Relaxed surfaces of Cd3Mg45N32 (R3)

Miller indices refer to the conventional cell with roughly a = 14.1 Å, c = 17.3 Å. A slab's termination, or an adsorbate's site, needn't be the most stable one. Unless it was free, the lattice is the bulk crystal's, which may come from another functional.

A (0001) slab (6 Cd, 90 Mg and 64 N atoms), relaxed in r2SCAN with the first 74 atoms held:
160
Lattice="14.1241 0 0 -7.0621 12.2319 0 0 0 25.0281" pbc="T T F"
Mg 6.739 0.068 10.344
Mg 10.696 5.802 10.344
Mg 3.751 6.362 10.344
Mg 3.802 0.016 10.488
Mg 12.209 3.285 10.488
Mg -0.238 6.153 10.549
Mg 1.853 8.949 10.549
Mg 5.175 8.931 10.488
Mg -1.615 9.362 10.549
N 8.494 1.105 10.835
N 3.772 4.324 10.835
N 8.921 6.803 10.835
N 1.748 6.899 10.903
N -1.961 7.269 10.903
N 0.213 10.296 10.903
N 0.005 4.083 11.081
N 7.062 4.077 11.082
N -3.529 10.186 11.081
N 3.524 10.195 11.081
N 1.904 0.81 11.236
N 12.471 1.244 11.236
N 6.811 10.178 11.236
N 5.33 1.231 11.251
N 10.393 4 11.251
N 5.463 7 11.251
Mg 0.266 2.017 11.613
Mg -5.448 10.993 11.613
Mg 5.182 11.454 11.613
Mg 1.909 4.875 11.671
Mg -3.795 8.141 11.671
Mg 1.886 11.448 11.671
Cd 10.311 1.712 11.845
Cd 3.389 2.446 11.845
Cd 7.486 8.074 11.845
Mg 7.089 2.164 12.07
Mg 5.392 5.01 12.07
Mg 8.705 5.057 12.07
Mg -1.619 7.158 12.959
Mg 1.673 7.251 12.959
Mg -0.054 10.055 12.959
Mg -0.274 4.196 13.217
Mg 3.565 9.896 13.217
Mg -3.291 10.371 13.217
Mg 1.854 0.764 13.449
Mg 5.15 0.754 13.355
Mg 12.536 1.224 13.449
Mg 10.896 4.083 13.355
Mg 5.14 7.395 13.355
Mg 6.796 10.244 13.449
N 0.237 2.169 13.79
N 1.558 5.221 13.788
N -3.319 8.272 13.788
N -5.302 10.942 13.79
N 1.762 10.97 13.788
N 5.065 11.353 13.79
N 0 8.155 13.939
N 6.851 1.911 14.134
N 3.545 1.977 14.054
N 10.639 2.082 14.054
N 9.044 4.978 14.134
N 5.291 5.343 14.134
N -1.756 5.351 14.144
N 3.306 8.036 14.144
N 7.002 8.173 14.054
N -1.55 11.077 14.144
Mg 8.677 2.874 14.488
Mg 5.213 3.28 14.488
Mg 7.296 6.078 14.488
Mg 10.307 0.028 14.551
Mg 1.933 3.292 14.551
Mg 8.946 8.912 14.551
Mg 3.289 5.93 14.721
Mg -3.571 6.419 14.721
Mg 0.282 12.115 14.721
Mg 0.066 1.983 7.348
Mg -5.378 11.183 7.348
Mg 5.311 11.298 7.348
Mg 3.611 1.84 7.656
Mg 6.83 2.101 7.694
Mg 10.725 2.207 7.656
Mg 8.889 4.864 7.694
Mg 5.467 5.266 7.694
Mg 6.85 8.184 7.656
Mg -1.896 4.908 7.799
Mg 3.759 8.136 7.799
Mg -1.863 11.42 7.799
N 0 0 8.038
N 8.806 2.816 8.02
N 5.097 3.198 8.02
N 7.283 6.218 8.02
N 6.957 0.061 8.229
N 10.85 0.167 8.161
N 1.782 2.752 8.161
N 10.593 5.995 8.229
N 3.636 6.177 8.229
N 8.554 9.313 8.161
N -1.541 2.913 8.288
N 5.31 9.441 8.288
N -3.769 12.11 8.288
N -0.272 5.947 8.457
N 2.048 9.023 8.457
N -1.776 9.495 8.457
Mg 1.529 6.948 8.556
Mg -1.81 7.434 8.556
Mg 0.281 10.083 8.556
Mg 8.868 0.699 8.699
Mg 3.233 4.203 8.699
Mg 9.085 7.33 8.699
Mg 0.351 4.037 8.988
Mg -3.742 9.909 8.988
Mg 3.39 10.518 8.988
Mg 12.481 0.923 9.216
Mg 1.621 0.962 9.216
Mg 7.085 10.347 9.216
Mg 5.428 3.097 10.088
Mg 8.728 3.152 10.088
Mg 7.03 5.983 10.088
Mg 0.041 6.263 14.941
Mg -1.659 9.064 14.941
Mg 1.617 9.136 14.941
Mg -0.021 1.951 15.832
Mg 5.383 11.238 15.832
Mg -5.362 11.274 15.832
Mg 3.708 1.725 16.119
Mg 10.776 2.348 16.119
Mg 6.702 8.158 16.119
Mg -1.963 4.88 16.322
Mg 3.817 8.091 16.322
Mg -1.854 11.492 16.322
Mg 6.774 2.153 16.478
Mg 8.872 4.79 16.478
Mg 5.54 5.289 16.478
N 8.805 2.739 16.589
N 5.031 3.237 16.589
N 7.349 6.256 16.589
N 10.839 0.221 16.734
N 1.834 2.734 16.734
N 8.513 9.276 16.734
N 3.436 6.088 16.808
N -3.508 6.212 16.808
N 0.071 12.164 16.808
N -1.529 2.904 16.897
N 5.312 9.456 16.897
N -3.783 12.104 16.897
N 0 0 16.989
N -0.231 6.127 17.018
N 1.871 8.968 17.018
N -1.64 9.369 17.018
Mg 8.896 0.813 17.247
Mg 3.318 4.121 17.247
Mg 8.972 7.298 17.247
Mg 1.615 6.953 17.384
Mg -1.848 7.357 17.384
Mg 0.233 10.154 17.384
Cd 0.322 4.115 17.567
Cd -3.66 9.895 17.567
Cd 3.337 10.453 17.567
Mg 1.739 0.913 17.7
Mg 12.464 1.049 17.7
Mg 6.983 10.27 17.7

A (0001) slab (6 Cd, 90 Mg and 64 N atoms), relaxed in r2SCAN with the first 74 atoms held:
160
Lattice="14.1241 0 0 -7.0621 12.2319 0 0 0 25.0218" pbc="T T F"
Mg 6.788 0.119 10.327
Mg 10.627 5.819 10.327
Mg 3.771 6.294 10.327
Mg 3.834 0.005 10.466
Mg 12.202 3.318 10.466
Mg 5.15 8.909 10.466
Mg -0.266 6.167 10.559
Mg 1.854 8.918 10.559
Mg -1.588 9.379 10.559
N 8.62 1.144 10.898
N 3.743 4.195 10.898
N 1.76 6.865 10.901
N 8.824 6.893 10.898
N -1.997 7.275 10.901
N 0.237 10.323 10.901
N 7.062 4.077 11.049
N 1.982 0.901 11.245
N 12.353 1.266 11.245
N -0.06 4.096 11.165
N 3.545 10.132 11.165
N 6.851 10.065 11.245
N -3.485 10.236 11.165
N 5.306 1.274 11.254
N 10.368 3.959 11.254
N 5.512 7 11.254
Mg 0.234 2 11.598
Mg -5.447 11.029 11.598
Mg 5.213 11.434 11.598
Mg 1.884 4.835 11.662
Mg -3.817 8.183 11.662
Mg 1.933 11.446 11.662
Mg 10.351 1.853 11.831
Mg 3.491 2.341 11.831
Mg 7.344 8.037 11.831
Mg 7.107 2.197 12.063
Mg 5.411 4.978 12.063
Mg 8.668 5.057 12.063
Mg -1.63 7.16 12.959
Mg 1.676 7.24 12.959
Mg -0.046 10.063 12.959
Mg -0.323 4.145 13.223
Mg 3.634 9.88 13.223
Mg -3.311 10.439 13.223
Mg 1.853 0.795 13.428
Mg 5.175 0.776 13.367
Mg 12.509 1.207 13.428
Mg 10.864 4.093 13.367
Mg 5.147 7.362 13.367
Mg 6.824 10.23 13.428
N 1.432 5.182 13.714
N -3.29 8.401 13.714
N 1.859 10.881 13.714
N 0.213 2.141 13.782
N -5.314 10.977 13.782
N 5.101 11.346 13.782
N 3.524 2.04 13.96
N 10.596 2.031 13.96
N 0 8.155 13.961
N 7.067 8.16 13.96
N 6.811 2.023 14.115
N 8.966 4.887 14.115
N -1.732 5.308 14.13
N 5.409 5.321 14.115
N 3.331 8.078 14.13
N -1.599 11.078 14.13
Mg 8.676 2.838 14.492
Mg 5.182 3.299 14.492
Mg 7.328 6.094 14.492
Mg 1.886 3.293 14.55
Mg -5.153 8.952 14.55
Mg 3.267 12.218 14.55
Cd 3.249 5.789 14.724
Cd -3.673 6.523 14.724
Cd 0.424 12.151 14.724
Mg 0.042 1.968 7.343
Mg -5.379 11.211 7.343
Mg 5.336 11.284 7.343
Mg 3.679 1.833 7.552
Mg 10.697 2.269 7.552
Mg 6.81 8.13 7.552
Mg 6.847 2.114 7.676
Mg 8.87 4.873 7.676
Mg 5.469 5.245 7.676
Mg -1.907 4.927 7.808
Mg 3.749 8.116 7.808
Mg -1.841 11.42 7.808
N 10.884 0.282 8.001
N 1.865 2.665 8.001
N 8.795 2.839 8.003
N 5.123 3.196 8.003
N 7.268 6.198 8.003
N 8.438 9.284 8.001
N 0 0 8.097
N 6.986 0.082 8.233
N -1.601 2.915 8.224
N 10.56 6.009 8.233
N 3.64 6.141 8.233
N 5.338 9.388 8.224
N -3.738 12.161 8.224
N -0.322 6.059 8.433
N 1.976 8.923 8.433
N -1.654 9.482 8.433
Mg 1.533 6.912 8.571
Mg -1.843 7.448 8.571
Mg 0.31 10.104 8.571
Mg 8.9 0.757 8.696
Mg 3.268 4.146 8.696
Mg 9.019 7.329 8.696
Cd 0.508 4.089 8.933
Cd -3.775 9.747 8.933
Cd 3.267 10.627 8.933
Mg 1.677 0.984 9.196
Mg 12.434 0.96 9.196
Mg 7.076 10.288 9.196
Mg 5.432 3.087 10.079
Mg 8.735 3.16 10.079
Mg 7.02 5.984 10.079
Mg 0.016 6.243 14.941
Mg -1.664 9.096 14.941
Mg 1.648 9.125 14.941
Mg -0.037 1.906 15.808
Mg 5.43 11.247 15.808
Mg -5.393 11.311 15.808
Mg 3.667 1.726 16.063
Mg 10.796 2.312 16.063
Mg 6.724 8.193 16.063
Mg -2.01 4.884 16.315
Mg 3.837 8.049 16.315
Mg -1.827 11.531 16.315
Mg 6.763 2.168 16.523
Mg 8.865 4.773 16.523
Mg 5.558 5.291 16.523
N 8.827 2.72 16.591
N 5.004 3.228 16.591
N 7.355 6.285 16.591
N 10.822 0.114 16.751
N 1.75 2.803 16.751
N 8.615 9.315 16.751
N -1.497 2.912 16.888
N 5.289 9.48 16.888
N -3.792 12.072 16.888
N 0 0 16.962
N -0.203 6.015 17.015
N 3.482 6.106 16.986
N -3.515 6.164 16.986
N 1.955 9.049 17.015
N -1.752 9.4 17.015
N 0.033 12.194 16.986
Mg 8.912 0.804 17.267
Mg 3.302 4.112 17.267
Mg 8.972 7.316 17.267
Mg 0.207 4.048 17.397
Mg 1.6 6.99 17.379
Mg -1.809 7.351 17.379
Mg -3.66 10.029 17.397
Mg 0.209 10.123 17.379
Mg 3.453 10.387 17.397
Mg 1.737 0.939 17.678
Mg 12.443 1.035 17.678
Mg 7.007 10.258 17.678

A (02-21) slab (6 Cd, 90 Mg and 64 N atoms), relaxed in r2SCAN with the first 74 atoms held:
160
Lattice="14.1241 0 0 -7.0621 12.2363 0 0 0 25.1158" pbc="T T F"
Mg 0.234 3.882 10.413
Mg 7.107 4.386 10.383
Mg 3.245 10.082 10.371
Mg 8.971 0.826 10.609
Mg 12.454 1.246 10.614
Mg 1.643 1.262 10.569
Mg 10.351 4.053 10.629
Mg 8.676 6.89 10.587
Mg 0.282 10.194 10.565
N 3.772 12.09 10.85
N 8.62 2.937 10.987
N -1.771 3.304 10.988
N 5.306 3.316 10.983
N 0.213 5.988 11.008
N 5.065 9.062 10.973
N 0 0.004 11.164
N 7.067 0.006 11.158
N -3.529 6.119 11.171
N 3.524 6.122 11.162
N 6.811 6.263 11.23
N 3.331 0.138 11.293
N 1.982 3.182 11.332
N 1.762 8.933 11.333
N 8.822 8.926 11.36
N -1.55 9.304 11.351
Mg -3.291 8.195 11.707
Mg -5.386 10.991 11.692
Mg -1.915 11.417 11.713
Mg 6.788 2.057 11.763
Mg -1.615 5.343 11.77
Mg 5.432 10.964 11.767
Mg 3.834 2.149 11.916
Mg -0.054 7.846 11.92
Mg 6.796 8.371 11.905
Mg 5.175 5.142 12.156
Mg 1.853 5.205 12.159
Mg 3.565 8.036 12.156
Cd 10.451 0.181 12.956
Mg 8.995 3.014 13.061
Mg 12.275 2.95 13.051
Mg 0.027 0.298 13.297
Mg 10.329 5.995 13.295
Mg 0.266 12.055 13.284
Mg 1.615 2.815 13.433
Cd 7.486 6.136 13.417
Mg 8.946 8.967 13.528
Mg -1.651 9.393 13.527
Mg 1.606 9.419 13.452
Cd -3.813 12.172 13.648
N 7.299 1.922 13.866
N -1.961 4.979 13.862
N -3.319 8.034 13.877
N -5.63 11.018 13.885
N -1.653 11.442 13.887
N 5.33 11.452 13.904
N 3.577 2.142 14.036
N 0 8.137 14.038
N 10.607 2.107 14.135
N 7.002 8.252 14.059
N -0.211 2.16 14.224
N 1.748 4.856 14.21
N 5.463 5.218 14.231
N 3.306 8.291 14.218
N 8.921 4.761 14.278
N 1.904 11.297 14.296
Mg 3.751 4.15 14.531
Mg 5.474 1.285 14.643
Mg 1.673 6.911 14.564
Mg 5.14 7.333 14.56
Mg -1.619 6.881 14.651
Mg 6.739 10.209 14.698
Mg 7.016 3.775 14.797
Mg -0.238 4.274 14.796
Mg 3.802 10.328 14.795
Cd -3.463 8.19 7.219
Mg -5.245 11.112 7.443
Mg -1.837 11.248 7.43
Cd 3.276 8.085 7.648
Mg 3.32 2.01 7.701
Cd 0.289 2.113 7.683
Mg 7.225 8.012 7.691
Mg 0.074 8.366 7.724
Mg 1.916 4.935 7.773
Mg 5.364 5.306 7.759
Mg 8.667 5.266 7.882
Mg 1.671 11.023 7.864
N 3.734 3.98 8.102
N 1.477 6.95 8.119
N 5.367 7.346 8.09
N 5.043 0.893 8.204
N 7.339 10.035 8.226
N -3.512 10.261 8.218
N 0.06 4.134 8.341
N 7.043 4.159 8.303
N -1.707 7.435 8.305
N 3.481 10.241 8.299
N 1.848 0.696 8.391
N 8.989 7.241 8.419
N -0.228 10.317 8.361
N 8.804 0.709 8.522
N 12.597 1.169 8.538
N 10.31 4.252 8.539
Mg 10.857 0.131 8.601
Mg 8.772 2.76 8.633
Mg 12.123 3.261 8.637
Mg 5.525 2.844 8.802
Mg 5.374 9.493 8.777
Mg -0.307 6.045 8.859
Mg 6.934 11.937 9.038
Mg 6.851 0.296 9.056
Mg -3.207 6.172 9.058
Mg -1.921 9.233 9.313
Mg -5.183 9.256 9.318
Mg -3.462 12.131 9.302
Mg 5.171 7.06 10.149
Mg 3.503 4.213 10.178
Mg 1.903 7.101 10.176
Mg 12.223 1.048 15.041
Mg 8.919 1.117 15.07
Mg 10.683 3.966 15.078
Mg -3.558 8.284 15.896
Mg -1.833 11.132 15.901
Mg -5.192 11.161 15.909
Mg 3.186 2.028 16.133
Mg 0.146 8.483 16.148
Mg 7.257 7.872 16.153
Mg 0.295 2.133 16.391
Mg 8.611 5.299 16.42
Mg 1.697 10.906 16.448
Mg 5.332 5.406 16.541
Mg 3.243 8.054 16.541
Mg 2.001 4.908 16.555
N 3.808 3.927 16.656
N 1.481 6.98 16.658
N 5.292 7.466 16.659
N 5.086 0.89 16.827
N -1.777 7.399 16.843
N 7.086 3.971 16.883
N -0.104 4.116 16.886
N 7.286 10.077 16.88
N 3.62 10.275 16.895
N 1.754 0.717 16.957
N 9.098 7.278 16.97
N -3.532 10.196 17.04
N -0.258 10.362 17.011
N 8.847 0.788 17.139
N 12.559 1.154 17.12
N 10.396 4.19 17.149
Mg 5.439 2.892 17.313
Mg -0.227 6.084 17.317
Mg 5.373 9.387 17.341
Mg 10.819 0.07 17.452
Mg 6.928 0.18 17.507
Mg 8.785 2.84 17.453
Mg 12.204 3.213 17.466
Mg -3.313 6.158 17.506
Mg 6.984 12.043 17.506
Mg -3.587 12.18 17.739
Mg -5.21 9.152 17.771
Mg -1.796 9.261 17.77
